Relaxed structures from a DFT study of B at the Σ5 (210)[001] symmetric tilt grain boundary in bcc W

They can include metastable forms and reference structures, such as a clean host or a free molecule. Learned potentials proposed many of the starting structures, and made any amorphous part.

A periodic cell (1 B and 146 W atoms), relaxed in r2SCAN with the first 21 atoms held:
147
Lattice="12.676 0 0 0 7.0861 0 0 0 26.4684" pbc="T T T"
W 3.169 1.642 0
W 10.769 1.749 0.143
W 0.669 1.755 0.319
W 5.544 4.136 1.034
W 2.366 4.169 1.057
W 8.754 4.179 1.052
W 11.907 4.211 1.064
W 7.132 6.47 1.429
W 4.016 6.428 1.463
W 10.299 6.393 1.517
W 0.834 6.362 1.565
W 5.504 6.362 24.903
W 2.322 6.428 25.006
W 8.715 6.393 24.951
W 11.882 6.47 25.039
W 0.794 4.136 25.435
W 3.972 4.169 25.412
W 7.107 4.211 25.404
W 10.26 4.179 25.416
W 5.669 1.755 26.15
W 8.245 1.749 26.325
W 5.559 1.434 2.297
W 8.782 1.406 2.391
W 2.386 1.386 2.483
W 11.902 1.371 2.518
W 0.801 3.516 3.131
W 3.968 3.531 3.105
W 7.155 3.534 3.089
W 10.335 3.531 3.114
W 5.566 5.685 3.709
W 8.729 5.678 3.738
W 2.401 5.664 3.764
W 11.902 5.661 3.776
W 0.815 0.672 4.524
W 3.991 0.677 4.485
W 7.141 0.685 4.46
W 10.306 0.678 4.501
W 2.397 2.811 5.233
W 5.563 2.813 5.19
W 8.727 2.814 5.202
W 11.899 2.814 5.242
W 0.81 4.94 5.902
W 3.982 4.936 5.889
W 7.141 4.94 5.872
W 10.309 4.944 5.889
W 2.403 7.047 6.627
W 5.56 7.052 6.597
W 8.713 7.058 6.596
W 11.899 7.055 6.621
W 0.808 2.08 7.342
W 3.979 2.069 7.327
W 7.137 2.083 7.322
W 10.306 2.087 7.327
W 2.388 4.208 8.012
W 5.563 4.207 7.996
W 8.721 4.212 7.987
W 11.893 4.212 8.002
W 0.811 6.347 8.739
W 7.131 6.346 8.722
W 10.303 6.358 8.714
W 3.975 6.329 8.764
W 2.385 1.321 9.489
W 5.559 1.321 9.479
W 8.719 1.366 9.459
W 11.887 1.366 9.471
W 3.969 3.446 10.058
W 0.789 3.495 10.11
W 7.145 3.496 10.101
W 10.302 3.522 10.101
W 8.713 5.657 10.733
W 11.893 5.657 10.738
W 2.384 5.586 10.881
W 5.551 5.584 10.879
W 7.099 0.627 11.744
W 10.304 0.707 11.684
W 0.831 0.628 11.758
W 3.965 0.586 11.811
B 3.963 4.39 12.111
W 2.359 2.812 12.167
W 5.568 2.809 12.164
W 8.721 2.877 12.171
W 11.88 2.884 12.175
W 10.298 5.3 12.899
W 7.807 5.446 13.218
W 0.11 5.463 13.223
W 2.593 5.413 13.576
W 5.322 5.417 13.576
W 0.807 2.983 14.278
W 3.956 2.983 14.259
W 7.105 2.982 14.276
W 10.296 2.973 14.269
W 8.743 0.683 14.696
W 11.843 0.687 14.706
W 2.333 0.794 14.786
W 5.568 0.795 14.785
W 10.29 5.685 15.532
W 0.8 5.746 15.726
W 7.104 5.747 15.719
W 3.951 5.788 15.778
W 8.697 3.588 16.335
W 11.884 3.589 16.343
W 2.379 3.615 16.361
W 5.521 3.614 16.355
W 10.291 1.43 16.958
W 0.774 1.461 17.006
W 3.945 1.48 17.004
W 7.124 1.46 16.992
W 8.718 6.43 17.72
W 11.864 6.43 17.731
W 2.353 6.446 17.775
W 5.538 6.447 17.767
W 10.29 4.289 18.436
W 0.776 4.294 18.481
W 3.944 4.299 18.486
W 7.121 4.294 18.458
W 2.354 2.165 19.143
W 5.531 2.164 19.13
W 8.709 2.16 19.119
W 11.868 2.162 19.132
W 7.13 0.039 19.845
W 10.294 0.036 19.847
W 0.762 0.044 19.882
W 3.936 0.045 19.869
W 2.352 5.004 20.593
W 5.531 5.004 20.573
W 8.708 5.002 20.57
W 11.866 5.002 20.589
W 3.94 2.87 21.247
W 7.119 2.869 21.221
W 10.284 2.87 21.249
W 0.768 2.87 21.279
W 5.529 0.722 21.948
W 2.341 0.729 21.99
W 8.711 0.726 21.958
W 11.864 0.734 22.004
W 3.94 5.705 22.715
W 7.119 5.7 22.692
W 10.285 5.715 22.726
W 0.766 5.724 22.761
W 5.54 3.549 23.336
W 8.681 3.561 23.345
W 2.367 3.566 23.364
W 11.856 3.568 23.369
W 7.113 1.395 23.949
W 3.953 1.411 23.987
W 10.23 1.428 24.073
W 0.775 1.455 24.173

A periodic cell (146 W atoms), relaxed in r2SCAN with the first 21 atoms held:
146
Lattice="12.676 0 0 0 7.0861 0 0 0 26.4684" pbc="T T T"
W 3.169 1.642 0
W 10.769 1.749 0.143
W 0.669 1.755 0.319
W 5.544 4.136 1.034
W 2.366 4.169 1.057
W 8.754 4.179 1.052
W 11.907 4.211 1.064
W 7.132 6.47 1.429
W 4.016 6.428 1.463
W 10.299 6.393 1.517
W 0.834 6.362 1.565
W 5.504 6.362 24.903
W 2.322 6.428 25.006
W 8.715 6.393 24.951
W 11.882 6.47 25.039
W 0.794 4.136 25.435
W 3.972 4.169 25.412
W 7.107 4.211 25.404
W 10.26 4.179 25.416
W 5.669 1.755 26.15
W 8.245 1.749 26.325
W 5.562 1.445 2.299
W 8.785 1.417 2.393
W 2.388 1.398 2.486
W 11.906 1.384 2.522
W 0.805 3.532 3.138
W 3.969 3.548 3.111
W 10.338 3.546 3.119
W 7.157 3.553 3.095
W 5.568 5.705 3.712
W 8.734 5.697 3.738
W 2.403 5.684 3.772
W 11.909 5.681 3.781
W 0.82 0.697 4.532
W 3.992 0.704 4.492
W 7.145 0.709 4.46
W 10.313 0.701 4.505
W 2.402 2.84 5.247
W 5.565 2.843 5.196
W 8.733 2.842 5.202
W 11.907 2.841 5.251
W 0.819 4.97 5.914
W 3.985 4.969 5.895
W 7.144 4.973 5.875
W 10.318 4.973 5.892
W 5.56 0.006 6.598
W 8.722 0.008 6.594
W 11.91 0.003 6.631
W 2.409 7.084 6.646
W 3.982 2.122 7.349
W 7.143 2.123 7.325
W 10.315 2.123 7.334
W 0.818 2.12 7.358
W 2.402 4.25 8.045
W 5.564 4.253 8.005
W 8.728 4.252 7.978
W 11.904 4.253 8.017
W 7.138 6.393 8.713
W 10.316 6.397 8.714
W 0.824 6.39 8.76
W 3.98 6.385 8.761
W 2.4 1.386 9.527
W 5.561 1.401 9.477
W 8.726 1.414 9.454
W 11.901 1.407 9.483
W 0.798 3.543 10.134
W 3.988 3.541 10.132
W 7.161 3.552 10.106
W 10.298 3.558 10.106
W 8.726 5.711 10.707
W 5.603 5.681 10.813
W 11.88 5.691 10.768
W 2.396 5.645 10.941
W 7.12 0.709 11.704
W 10.336 0.726 11.694
W 3.953 0.628 11.796
W 0.842 0.656 11.782
W 5.58 2.917 12.178
W 8.727 2.885 12.174
W 11.866 2.932 12.183
W 2.378 2.957 12.201
W 10.107 5.346 12.946
W 7.52 5.353 13.053
W 5.003 5.369 13.34
W 12.605 5.449 13.264
W 2.441 5.336 13.555
W 0.799 2.916 14.292
W 3.937 2.889 14.294
W 7.096 2.931 14.281
W 10.305 2.955 14.275
W 8.711 0.615 14.665
W 5.555 0.695 14.732
W 11.831 0.678 14.715
W 2.342 0.731 14.789
W 7.061 5.672 15.609
W 10.298 5.653 15.556
W 0.778 5.698 15.73
W 3.936 5.707 15.744
W 5.507 3.546 16.347
W 8.692 3.542 16.332
W 11.878 3.546 16.35
W 2.361 3.56 16.37
W 0.766 1.41 17.008
W 3.936 1.411 17.008
W 7.112 1.396 16.965
W 10.276 1.392 16.955
W 5.533 6.393 17.731
W 8.699 6.384 17.695
W 11.851 6.39 17.733
W 2.349 6.397 17.763
W 7.111 4.252 18.433
W 10.279 4.252 18.438
W 0.765 4.253 18.484
W 3.937 4.253 18.478
W 2.348 2.122 19.146
W 5.526 2.12 19.12
W 8.699 2.122 19.111
W 11.858 2.124 19.133
W 7.121 0 19.825
W 10.28 0.003 19.839
W 0.756 0.009 19.881
W 3.934 0.004 19.858
W 2.348 4.973 20.589
W 5.527 4.971 20.561
W 8.699 4.971 20.562
W 11.858 4.972 20.587
W 3.937 2.84 21.242
W 7.113 2.841 21.211
W 10.276 2.841 21.246
W 0.762 2.843 21.279
W 5.526 0.697 21.942
W 2.339 0.703 21.988
W 8.703 0.702 21.952
W 11.858 0.71 22.002
W 3.939 5.685 22.708
W 7.114 5.68 22.684
W 10.278 5.696 22.72
W 0.763 5.706 22.76
W 5.539 3.533 23.334
W 8.678 3.545 23.343
W 2.367 3.549 23.365
W 11.852 3.552 23.371
W 7.111 1.383 23.946
W 3.952 1.399 23.985
W 10.228 1.416 24.072
W 0.772 1.445 24.171

A periodic cell (1 B and 146 W atoms), relaxed in r2SCAN with the first 21 atoms held:
147
Lattice="12.676 0 0 0 7.0861 0 0 0 26.4684" pbc="T T T"
W 3.169 1.642 0
W 10.769 1.749 0.143
W 0.669 1.755 0.319
W 5.544 4.136 1.034
W 2.366 4.169 1.057
W 8.754 4.179 1.052
W 11.907 4.211 1.064
W 7.132 6.47 1.429
W 4.016 6.428 1.463
W 10.299 6.393 1.517
W 0.834 6.362 1.565
W 5.504 6.362 24.903
W 2.322 6.428 25.006
W 8.715 6.393 24.951
W 11.882 6.47 25.039
W 0.794 4.136 25.435
W 3.972 4.169 25.412
W 7.107 4.211 25.404
W 10.26 4.179 25.416
W 5.669 1.755 26.15
W 8.245 1.749 26.325
W 5.562 1.448 2.293
W 8.79 1.421 2.393
W 2.384 1.401 2.483
W 11.905 1.388 2.52
W 0.801 3.538 3.134
W 3.968 3.554 3.1
W 7.161 3.558 3.088
W 10.339 3.552 3.118
W 5.572 5.713 3.698
W 8.739 5.704 3.736
W 2.397 5.69 3.76
W 11.905 5.687 3.781
W 7.152 0.719 4.45
W 0.811 0.706 4.526
W 3.991 0.712 4.473
W 10.316 0.711 4.506
W 2.394 2.852 5.23
W 5.568 2.856 5.175
W 8.74 2.854 5.202
W 11.903 2.854 5.253
W 0.81 4.982 5.908
W 3.982 4.985 5.87
W 7.152 4.987 5.86
W 10.32 4.984 5.895
W 2.394 0.014 6.613
W 5.568 0.025 6.565
W 8.736 0.02 6.593
W 11.902 0.011 6.647
W 0.804 2.135 7.349
W 3.975 2.143 7.31
W 7.154 2.145 7.3
W 10.321 2.138 7.339
W 2.396 4.272 8.011
W 5.565 4.274 7.961
W 8.734 4.275 7.99
W 11.902 4.264 8.044
W 3.971 6.412 8.694
W 7.154 6.416 8.681
W 10.326 6.402 8.749
W 0.803 6.398 8.762
W 5.563 1.445 9.408
W 8.749 1.432 9.436
W 2.375 1.424 9.451
W 11.9 1.399 9.527
W 0.813 3.557 10.138
W 3.988 3.568 10.098
W 7.136 3.577 10.087
W 10.303 3.561 10.131
W 5.561 5.72 10.682
W 2.437 5.7 10.809
W 8.7 5.712 10.767
W 11.896 5.654 10.943
W 3.917 0.76 11.58
W 7.198 0.783 11.561
W 0.77 0.632 11.794
W 10.346 0.657 11.777
W 2.398 2.926 12.179
W 5.563 2.925 12.178
W 8.709 2.945 12.177
W 11.885 2.958 12.205
B 5.569 6.948 12.619
W 6.95 5.291 12.975
W 4.296 5.235 13.059
W 1.785 5.373 13.327
W 9.446 5.433 13.264
W 11.937 5.328 13.575
W 0.765 2.876 14.308
W 3.904 2.855 14.306
W 7.156 2.898 14.301
W 10.311 2.898 14.301
W 5.532 0.568 14.681
W 2.36 0.666 14.794
W 8.686 0.654 14.771
W 11.857 0.71 14.809
W 3.871 5.627 15.619
W 7.17 5.606 15.588
W 10.294 5.674 15.746
W 0.768 5.681 15.765
W 5.523 3.507 16.337
W 2.332 3.517 16.373
W 8.724 3.517 16.365
W 11.872 3.535 16.387
W 0.769 1.388 17.035
W 3.933 1.363 16.998
W 7.118 1.363 16.981
W 10.286 1.386 17.022
W 5.526 6.357 17.693
W 8.692 6.365 17.746
W 2.36 6.365 17.762
W 11.866 6.373 17.785
W 7.11 4.225 18.439
W 0.771 4.229 18.507
W 3.939 4.227 18.451
W 10.283 4.231 18.493
W 2.354 2.1 19.15
W 5.524 2.096 19.12
W 8.696 2.101 19.137
W 11.865 2.103 19.167
W 3.939 7.065 19.848
W 7.107 7.063 19.831
W 0.773 7.075 19.899
W 10.281 7.074 19.881
W 2.357 4.952 20.594
W 5.524 4.952 20.558
W 8.694 4.954 20.58
W 11.866 4.956 20.61
W 3.94 2.823 21.236
W 7.108 2.824 21.218
W 0.771 2.826 21.294
W 10.276 2.825 21.273
W 5.524 0.682 21.942
W 2.346 0.689 21.993
W 8.697 0.687 21.966
W 11.864 0.694 22.02
W 3.941 5.673 22.707
W 7.107 5.667 22.689
W 10.278 5.684 22.735
W 0.77 5.694 22.769
W 5.537 3.522 23.335
W 2.371 3.538 23.37
W 8.674 3.535 23.353
W 11.855 3.541 23.383
W 3.954 1.391 23.987
W 7.108 1.374 23.952
W 10.226 1.409 24.078
W 0.777 1.439 24.176

A periodic cell (1 B and 145 W atoms), relaxed in r2SCAN with the first 21 atoms held:
146
Lattice="12.676 0 0 0 7.0861 0 0 0 26.4684" pbc="T T T"
W 3.169 1.642 0
W 10.769 1.749 0.143
W 0.669 1.755 0.319
W 5.544 4.136 1.034
W 2.366 4.169 1.057
W 8.754 4.179 1.052
W 11.907 4.211 1.064
W 7.132 6.47 1.429
W 4.016 6.428 1.463
W 10.299 6.393 1.517
W 0.834 6.362 1.565
W 5.504 6.362 24.903
W 2.322 6.428 25.006
W 8.715 6.393 24.951
W 11.882 6.47 25.039
W 0.794 4.136 25.435
W 3.972 4.169 25.412
W 7.107 4.211 25.404
W 10.26 4.179 25.416
W 5.669 1.755 26.15
W 8.245 1.749 26.325
W 5.567 1.473 2.3
W 8.79 1.451 2.405
W 2.388 1.433 2.495
W 11.906 1.42 2.532
W 3.974 3.594 3.124
W 7.161 3.599 3.114
W 10.339 3.592 3.137
W 0.805 3.578 3.15
W 5.576 5.756 3.718
W 2.406 5.737 3.772
W 11.908 5.735 3.789
W 8.737 5.75 3.751
W 0.819 0.763 4.545
W 4 0.767 4.5
W 7.155 0.775 4.479
W 10.315 0.768 4.528
W 5.575 2.919 5.21
W 8.739 2.921 5.231
W 2.406 2.916 5.253
W 11.907 2.921 5.27
W 0.82 5.055 5.93
W 3.993 5.056 5.907
W 7.156 5.06 5.9
W 10.322 5.059 5.921
W 2.412 0.094 6.642
W 5.578 0.101 6.612
W 8.735 0.103 6.631
W 11.908 0.097 6.658
W 0.82 2.225 7.376
W 3.992 2.227 7.358
W 7.156 2.232 7.354
W 10.322 2.232 7.372
W 2.408 4.369 8.045
W 5.576 4.371 8.023
W 8.741 4.379 8.04
W 11.911 4.375 8.058
W 0.82 6.507 8.786
W 3.987 6.507 8.768
W 7.153 6.514 8.758
W 10.327 6.515 8.778
W 2.405 1.537 9.498
W 5.573 1.547 9.486
W 11.908 1.549 9.512
W 8.737 1.555 9.501
W 3.992 3.691 10.148
W 7.154 3.707 10.149
W 0.824 3.693 10.164
W 10.329 3.708 10.164
W 5.568 5.847 10.833
W 2.418 5.829 10.876
W 8.748 5.856 10.865
W 11.938 5.851 10.887
W 0.818 0.839 11.726
W 3.981 0.843 11.709
W 7.151 0.862 11.698
W 10.324 0.861 11.718
W 2.407 3.002 12.218
W 5.566 3.023 12.214
W 11.908 3.036 12.229
W 8.73 3.056 12.232
W 7.124 5.368 12.929
W 0.915 5.335 13.038
W 4.059 5.347 13.011
W 10.354 5.359 12.967
W 7.109 2.757 14.308
W 10.313 2.757 14.312
W 0.779 2.875 14.293
W 3.96 2.884 14.288
B 8.71 4.387 14.256
W 2.356 0.531 14.639
W 5.529 0.494 14.644
W 8.698 0.521 14.628
W 11.867 0.503 14.656
W 0.733 5.538 15.585
W 3.887 5.54 15.558
W 7.101 5.516 15.567
W 10.261 5.519 15.599
W 2.343 3.398 16.359
W 5.515 3.394 16.355
W 8.694 3.373 16.376
W 11.86 3.389 16.369
W 7.096 1.233 16.94
W 3.923 1.253 16.932
W 10.281 1.233 16.959
W 0.766 1.252 16.951
W 2.343 6.256 17.689
W 5.506 6.254 17.68
W 8.688 6.253 17.682
W 11.862 6.252 17.709
W 3.925 4.132 18.429
W 7.1 4.131 18.427
W 0.763 4.129 18.453
W 10.278 4.129 18.451
W 2.345 2.006 19.12
W 5.515 2.002 19.104
W 8.691 1.998 19.114
W 11.858 2.003 19.128
W 0.761 6.989 19.843
W 3.925 6.984 19.809
W 7.102 6.981 19.804
W 10.282 6.985 19.833
W 5.516 4.88 20.542
W 8.693 4.881 20.549
W 2.347 4.881 20.562
W 11.861 4.88 20.576
W 3.931 2.757 21.215
W 7.104 2.758 21.201
W 10.274 2.758 21.246
W 0.764 2.761 21.264
W 5.517 0.625 21.929
W 8.696 0.628 21.948
W 2.338 0.632 21.972
W 11.861 0.637 21.993
W 3.934 5.628 22.684
W 7.106 5.622 22.669
W 10.276 5.64 22.71
W 0.764 5.651 22.742
W 5.534 3.489 23.328
W 8.674 3.502 23.343
W 2.367 3.503 23.359
W 11.852 3.505 23.372
W 7.108 1.347 23.94
W 3.95 1.364 23.977
W 10.23 1.384 24.068
W 0.774 1.417 24.164

A periodic cell (146 W atoms), relaxed in r2SCAN with the first 21 atoms held:
146
Lattice="12.676 0 0 0 7.0861 0 0 0 26.4684" pbc="T T T"
W 3.169 1.642 0
W 10.769 1.749 0.143
W 0.669 1.755 0.319
W 5.544 4.136 1.034
W 2.366 4.169 1.057
W 8.754 4.179 1.052
W 11.907 4.211 1.064
W 7.132 6.47 1.429
W 4.016 6.428 1.463
W 10.299 6.393 1.517
W 0.834 6.362 1.565
W 5.504 6.362 24.903
W 2.322 6.428 25.006
W 8.715 6.393 24.951
W 11.882 6.47 25.039
W 0.794 4.136 25.435
W 3.972 4.169 25.412
W 7.107 4.211 25.404
W 10.26 4.179 25.416
W 5.669 1.755 26.15
W 8.245 1.749 26.325
W 5.567 1.445 2.298
W 8.788 1.417 2.397
W 2.387 1.398 2.484
W 11.903 1.383 2.522
W 0.801 3.533 3.135
W 3.972 3.547 3.104
W 10.337 3.545 3.124
W 7.162 3.552 3.098
W 5.577 5.705 3.709
W 8.737 5.696 3.749
W 2.402 5.683 3.76
W 11.901 5.68 3.784
W 0.812 0.696 4.526
W 3.999 0.701 4.481
W 7.155 0.709 4.466
W 10.311 0.701 4.517
W 2.401 2.839 5.227
W 5.576 2.841 5.19
W 8.738 2.841 5.222
W 11.901 2.841 5.257
W 0.812 4.97 5.907
W 3.992 4.971 5.879
W 7.157 4.971 5.883
W 10.316 4.97 5.907
W 2.405 0.003 6.61
W 5.582 0.007 6.588
W 8.734 0.001 6.629
W 11.893 -0.001 6.643
W 0.811 2.118 7.348
W 3.99 2.121 7.323
W 7.156 2.122 7.336
W 10.314 2.12 7.358
W 8.735 4.25 8.032
W 2.403 4.251 7.99
W 5.573 4.251 7.986
W 11.903 4.251 8.035
W 0.806 6.392 8.736
W 3.989 6.394 8.706
W 7.163 6.388 8.737
W 10.316 6.382 8.772
W 2.4 1.411 9.46
W 5.572 1.407 9.461
W 8.736 1.388 9.515
W 11.9 1.396 9.503
W 0.831 3.545 10.12
W 7.137 3.544 10.12
W 10.323 3.54 10.137
W 3.974 3.558 10.099
W 2.4 5.708 10.722
W 5.558 5.695 10.741
W 8.72 5.649 10.919
W 11.954 5.673 10.854
W 0.786 0.695 11.733
W 3.999 0.729 11.678
W 10.301 0.618 11.803
W 7.184 0.673 11.759
W 2.401 2.884 12.174
W 5.538 2.919 12.176
W 11.919 2.924 12.186
W 8.711 2.953 12.195
W 3.875 5.334 12.913
W 1.306 5.356 13.119
W 6.379 5.45 13.215
W 11.464 5.353 13.404
W 8.879 5.34 13.529
W 0.756 2.917 14.291
W 7.146 2.926 14.286
W 10.284 2.884 14.295
W 3.96 2.953 14.269
W 2.381 0.628 14.67
W 5.493 0.66 14.689
W 8.676 0.725 14.778
W 11.889 0.706 14.76
W 3.939 5.645 15.528
W 0.727 5.679 15.649
W 7.127 5.692 15.705
W 10.283 5.71 15.758
W 2.347 3.541 16.336
W 5.537 3.544 16.335
W 11.849 3.549 16.361
W 8.711 3.557 16.363
W 3.933 1.386 16.943
W 0.773 1.398 16.989
W 7.107 1.407 16.986
W 10.284 1.413 17.015
W 2.355 6.384 17.706
W 5.511 6.39 17.71
W 8.696 6.396 17.753
W 11.873 6.392 17.755
W 3.934 4.251 18.424
W 0.771 4.251 18.462
W 7.108 4.252 18.454
W 10.284 4.251 18.49
W 2.352 2.121 19.12
W 5.516 2.121 19.11
W 8.696 2.121 19.136
W 11.868 2.123 19.142
W 7.102 0.002 19.838
W 3.927 7.085 19.822
W 0.775 0.005 19.868
W 10.29 0.006 19.874
W 2.352 4.97 20.573
W 5.518 4.97 20.555
W 8.696 4.973 20.577
W 11.87 4.972 20.593
W 3.934 2.84 21.222
W 7.104 2.84 21.218
W 0.772 2.842 21.271
W 10.28 2.841 21.266
W 5.517 0.697 21.937
W 2.344 0.704 21.976
W 8.7 0.7 21.963
W 11.868 0.709 22.006
W 3.935 5.684 22.697
W 7.106 5.679 22.688
W 10.282 5.695 22.731
W 0.771 5.705 22.756
W 5.534 3.532 23.331
W 8.676 3.546 23.349
W 2.369 3.548 23.359
W 11.857 3.552 23.374
W 7.108 1.382 23.947
W 3.95 1.398 23.982
W 10.229 1.416 24.076
W 0.777 1.445 24.17

A slab (1 B and 146 W atoms), relaxed in r2SCAN with the first 21 atoms held:
147
Lattice="12.676 0 0 0 7.0861 0 0 0 38.6" pbc="T T F"
W 5.509 6.376 17.733
W 2.324 6.441 17.822
W 8.72 6.402 17.778
W 11.882 6.481 17.849
W 0.792 4.147 18.247
W 3.969 4.187 18.225
W 7.107 4.219 18.223
W 10.26 4.182 18.231
W 5.672 1.766 18.973
W 8.247 1.747 19.135
W 3.168 1.678 19.284
W 10.762 1.746 19.426
W 0.662 1.762 19.589
W 5.533 4.149 20.318
W 2.357 4.187 20.337
W 8.745 4.184 20.334
W 11.898 4.22 20.34
W 4.002 6.439 20.74
W 7.122 6.482 20.714
W 0.82 6.38 20.831
W 10.286 6.406 20.784
W 2.315 4.889 6.498
W 11.898 4.89 6.499
W 0.768 2.866 7.105
W 3.87 2.885 7.124
W 10.345 2.884 7.126
W 7.111 2.754 7.166
W 2.369 0.75 7.742
W 5.526 0.807 7.741
W 8.691 0.805 7.744
W 11.845 0.751 7.747
W 0.769 5.676 8.386
W 3.94 5.685 8.373
W 10.276 5.684 8.377
W 7.108 5.755 8.457
W 5.527 3.579 9.098
W 8.689 3.578 9.101
W 2.354 3.547 9.159
W 11.861 3.548 9.162
W 0.769 1.401 9.837
W 3.947 1.423 9.826
W 7.109 1.433 9.847
W 10.268 1.424 9.831
W 5.532 6.386 10.514
W 8.686 6.385 10.518
W 2.364 6.381 10.551
W 11.849 6.381 10.556
W 3.946 4.268 11.245
W 0.768 4.274 11.271
W 7.109 4.263 11.251
W 10.27 4.268 11.254
W 5.522 2.14 11.943
W 8.697 2.141 11.949
W 2.348 2.137 11.966
W 11.865 2.139 11.97
W 7.112 0.011 12.647
W 0.766 0.019 12.689
W 3.929 0.014 12.656
W 10.286 0.017 12.669
W 2.349 4.984 13.395
W 5.522 4.989 13.37
W 8.697 4.99 13.38
W 11.864 4.985 13.402
W 3.936 2.859 14.046
W 7.109 2.859 14.032
W 0.768 2.859 14.088
W 10.279 2.86 14.067
W 2.342 0.714 14.797
W 5.521 0.712 14.758
W 8.703 0.715 14.775
W 11.864 0.719 14.816
W 3.937 5.699 15.517
W 7.11 5.696 15.503
W 10.28 5.709 15.537
W 0.767 5.718 15.569
W 5.536 3.55 16.15
W 2.37 3.56 16.175
W 8.675 3.562 16.162
W 11.854 3.561 16.184
W 3.955 1.412 16.802
W 7.11 1.4 16.758
W 10.23 1.431 16.883
W 0.779 1.456 16.979
W 5.546 1.457 21.583
W 8.775 1.431 21.677
W 2.374 1.413 21.762
W 11.897 1.402 21.804
W 0.794 3.549 22.413
W 3.957 3.564 22.391
W 7.147 3.559 22.375
W 10.33 3.562 22.403
W 2.391 5.702 23.046
W 5.56 5.717 22.992
W 8.724 5.708 23.026
W 11.896 5.695 23.057
W 7.14 0.72 23.746
W 0.807 0.715 23.809
W 3.985 0.716 23.764
W 10.303 0.712 23.784
W 2.392 2.858 24.516
W 5.56 2.858 24.476
W 8.726 2.855 24.492
W 11.895 2.861 24.537
W 0.806 4.986 25.189
W 3.978 4.986 25.174
W 7.14 4.981 25.153
W 10.308 4.987 25.183
W 2.397 0.016 25.911
W 5.562 0.017 25.87
W 8.718 0.018 25.887
W 11.895 0.012 25.915
W 0.807 2.146 26.63
W 3.978 2.136 26.603
W 7.139 2.142 26.594
W 10.307 2.135 26.611
W 2.387 4.268 27.317
W 5.555 4.271 27.294
W 8.727 4.26 27.291
W 11.899 4.268 27.324
W 0.81 6.382 28.037
W 3.962 6.385 28.03
W 7.127 6.39 27.975
W 10.331 6.392 28.026
W 2.384 1.433 28.749
W 5.545 1.411 28.723
W 8.728 1.403 28.743
W 11.911 1.429 28.74
W 3.973 3.548 29.413
W 7.129 3.531 29.413
W 10.325 3.524 29.437
W 0.81 3.592 29.47
W 8.725 5.65 30.054
W 2.375 5.709 30.18
W 5.558 5.69 30.163
W 11.903 5.713 30.172
W 0.788 0.817 30.807
W 3.966 0.793 30.828
W 7.148 0.696 30.883
W 10.299 0.732 30.916
W 2.458 2.902 31.457
W 5.584 2.886 31.482
W 8.688 2.896 31.504
W 11.859 2.891 31.463
W 4.067 4.909 32.066
W 7.22 5.026 32.091
W 10.171 5.027 32.063
B 8.712 6.743 32.139
